Relaxed surfaces of Ti8N5C2 (P41212)

Miller indices refer to the conventional cell with roughly a = 8.5 Å, c = 8.5 Å. A slab's termination, or an adsorbate's site, needn't be the most stable one. Unless it was free, the lattice is the bulk crystal's, which may come from another functional.

A (001) slab (16 C, 40 N and 64 Ti atoms), relaxed in r2SCAN:
120
Lattice="8.5249 0 0 0 8.5249 0 0 0 29.8266" pbc="T T F"
C 5.357 5.344 7.336
C 1.041 1.029 7.378
N 5.341 1.036 7.375
N 3.198 3.183 7.41
N 1.017 5.356 7.394
Ti 7.414 1.216 7.543
Ti 5.29 3.199 7.505
N 7.443 3.193 7.451
N 3.199 7.453 7.453
Ti 3.23 1.126 7.58
Ti 1.101 3.189 7.556
Ti 7.44 5.162 7.585
Ti 3.235 5.254 7.55
Ti 1.226 7.43 7.552
Ti 5.184 7.453 7.552
Ti 1.041 1.034 9.506
Ti 5.339 0.979 9.574
N 3.191 1.059 9.588
C 7.457 1.072 9.58
N 1.066 3.18 9.591
Ti 3.097 3.165 9.627
Ti 1.071 5.34 9.572
C 3.218 5.304 9.58
N 7.467 5.318 9.577
Ti 5.35 5.407 9.575
N 1.076 7.457 9.57
Ti 3.176 7.456 9.643
N 5.33 7.459 9.563
Ti 7.55 3.17 9.652
Ti 7.493 7.485 9.673
Ti 3.242 5.297 11.615
Ti 3.312 1.088 11.673
N 5.322 1.074 11.7
Ti 7.334 1.102 11.685
C 3.194 3.189 11.723
N 7.461 3.199 11.724
N 1.076 5.32 11.737
N 5.329 5.325 11.721
Ti 7.424 5.313 11.68
Ti 1.102 7.328 11.726
Ti 5.319 7.417 11.734
N 3.205 7.454 11.735
C 7.474 7.472 11.71
Ti 5.305 3.239 11.832
Ti 1.089 3.313 11.752
Ti 7.482 7.505 13.745
N 3.183 1.06 13.827
N 7.458 1.066 13.846
Ti 3.159 3.065 13.822
N 1.062 3.205 13.837
Ti 7.468 3.16 13.819
C 1.07 7.455 13.84
N 5.319 7.46 13.848
Ti 3.17 7.58 13.801
Ti 1.022 1.042 13.947
Ti 5.36 1.049 13.884
C 5.307 3.215 13.851
N 7.464 5.343 13.869
Ti 0.941 5.353 13.887
Ti 5.458 5.365 13.874
Ti 1.098 3.213 15.943
Ti 5.284 3.221 15.88
Ti 5.203 7.434 15.94
C 1.044 1.048 15.976
Ti 3.205 1.102 16.007
N 5.325 1.057 15.989
Ti 7.422 1.197 16.005
N 3.196 3.197 15.981
N 7.445 3.202 16
Ti 7.433 5.207 16.025
N 1.056 5.328 15.979
C 5.332 5.333 15.987
Ti 1.195 7.423 15.953
N 3.201 7.445 15.958
Ti 3.22 5.282 16.081
Ti 1.043 1.024 17.994
Ti 5.351 0.95 18.075
N 3.199 1.064 18.102
C 7.457 1.074 18.103
N 1.059 3.189 18.127
Ti 3.072 3.16 18.142
C 3.212 5.316 18.117
N 7.467 5.333 18.092
Ti 1.056 5.371 18.093
Ti 5.365 5.46 18.101
N 1.067 7.463 18.106
Ti 3.161 7.475 18.146
N 5.339 7.467 18.09
Ti 7.574 3.175 18.154
Ti 7.505 7.49 18.212
Ti 3.287 1.092 20.175
N 5.329 1.082 20.235
Ti 7.36 1.098 20.2
C 3.194 3.19 20.247
N 7.454 3.204 20.239
Ti 3.231 5.302 20.153
Ti 7.438 5.332 20.184
C 7.48 7.483 20.247
Ti 5.304 3.228 20.32
Ti 1.077 3.283 20.253
N 1.068 5.329 20.264
N 5.339 5.33 20.256
Ti 1.088 7.381 20.252
Ti 5.334 7.448 20.255
N 3.205 7.47 20.25
Ti 7.492 3.136 22.246
Ti 3.178 7.625 22.242
Ti 1.027 1.063 22.321
Ti 5.363 1.073 22.271
Ti 3.152 3.046 22.283
Ti 0.922 5.335 22.275
Ti 5.488 5.357 22.275
Ti 7.497 7.534 22.277
N 3.18 1.069 22.375
N 7.46 1.08 22.417
C 5.303 3.233 22.449
N 7.461 5.334 22.374
N 5.28 7.431 22.432
N 1.078 3.226 22.452
C 1.094 7.443 22.491

A (100) slab (16 C, 40 N and 64 Ti atoms), relaxed in r2SCAN:
120
Lattice="8.5249 0 0 0 8.5288 0 0 0 29.8614" pbc="T T F"
N 3.175 2.11 7.403
C 7.463 2.105 7.37
C 1.057 4.267 7.43
N 5.311 4.267 7.42
N 3.162 6.433 7.448
N 7.485 6.446 7.428
N 5.316 0.015 7.455
Ti 5.324 2.171 7.504
Ti 3.344 0.036 7.574
Ti 7.286 0.025 7.607
Ti 1.059 2.236 7.553
Ti 3.233 4.224 7.596
Ti 7.394 4.224 7.598
Ti 1.032 6.277 7.565
Ti 5.329 6.362 7.565
Ti 3.168 6.419 9.513
N 7.454 0 9.599
N 1.055 2.129 9.579
Ti 3.098 2.117 9.59
Ti 7.528 2.109 9.593
N 7.446 4.245 9.602
Ti 1.082 4.283 9.639
N 3.19 4.266 9.601
Ti 5.293 4.339 9.645
N 1.057 6.386 9.587
C 5.31 6.39 9.61
Ti 7.458 6.409 9.59
C 3.197 8.528 9.6
Ti 5.303 8.45 9.675
Ti 1.091 8.497 9.714
Ti 7.432 4.218 11.613
N 5.328 0 11.745
Ti 7.425 0.04 11.717
Ti 3.24 0.097 11.708
C 3.212 2.133 11.72
N 7.461 2.134 11.736
Ti 3.22 4.169 11.692
N 1.056 4.263 11.739
C 5.33 4.264 11.746
Ti 0.945 6.355 11.741
N 7.463 6.379 11.748
N 1.071 8.515 11.724
Ti 1.047 2.162 11.753
Ti 5.455 6.368 11.766
Ti 5.365 2.159 11.879
Ti 1.105 8.503 13.735
Ti 1.195 4.295 13.826
Ti 5.205 4.31 13.842
Ti 5.314 8.498 13.838
C 7.48 0.001 13.885
Ti 7.503 2.032 13.889
N 1.064 2.137 13.862
Ti 3.16 2.097 13.88
N 5.342 2.155 13.871
N 3.201 4.287 13.851
C 1.07 6.398 13.853
N 5.329 6.395 13.864
Ti 7.486 6.5 13.904
N 3.2 8.526 13.868
Ti 3.173 6.444 13.988
Ti 5.352 2.179 15.873
Ti 3.32 0.046 16.019
N 5.324 0.022 16.01
Ti 7.33 0.03 16.035
N 3.196 2.131 15.997
C 7.455 2.133 16.008
Ti 1.039 2.236 15.957
Ti 3.211 4.233 16.023
C 1.045 4.265 15.976
N 5.325 4.262 15.993
Ti 1.022 6.297 15.972
N 3.183 6.42 15.991
Ti 5.365 6.362 15.981
N 7.461 6.402 16
Ti 7.42 4.239 16.127
Ti 3.16 6.423 17.982
C 3.195 -0.001 18.116
N 1.062 2.115 18.113
Ti 3.07 2.104 18.095
Ti 7.58 2.091 18.121
Ti 1.1 4.304 18.145
N 3.197 4.265 18.117
N 7.454 4.25 18.138
N 1.064 6.399 18.126
C 5.313 6.397 18.142
Ti 7.478 6.427 18.109
N 7.469 8.528 18.122
Ti 5.285 4.361 18.153
Ti 5.305 8.433 18.169
Ti 1.093 8.483 18.249
Ti 7.434 4.233 20.148
Ti 7.443 0.019 20.222
Ti 3.232 0.075 20.217
Ti 3.222 4.185 20.186
N 5.335 0.002 20.26
Ti 1.067 2.145 20.272
C 3.214 2.125 20.251
N 7.468 2.121 20.275
Ti 5.357 2.154 20.348
N 1.07 4.264 20.262
C 5.328 4.263 20.261
Ti 0.997 6.373 20.269
Ti 5.427 6.382 20.271
N 7.47 6.393 20.282
N 1.079 8.509 20.26
Ti 7.493 2.012 22.296
Ti 3.196 2.098 22.296
Ti 1.239 4.289 22.255
Ti 5.181 4.301 22.287
Ti 7.466 6.501 22.309
Ti 1.131 8.489 22.264
Ti 5.292 8.489 22.265
N 3.214 0.003 22.441
C 7.468 0.003 22.432
N 1.04 2.182 22.433
N 5.363 2.169 22.413
N 3.209 4.279 22.407
Ti 3.2 6.436 22.358
C 1.062 6.369 22.491
N 5.349 6.375 22.458
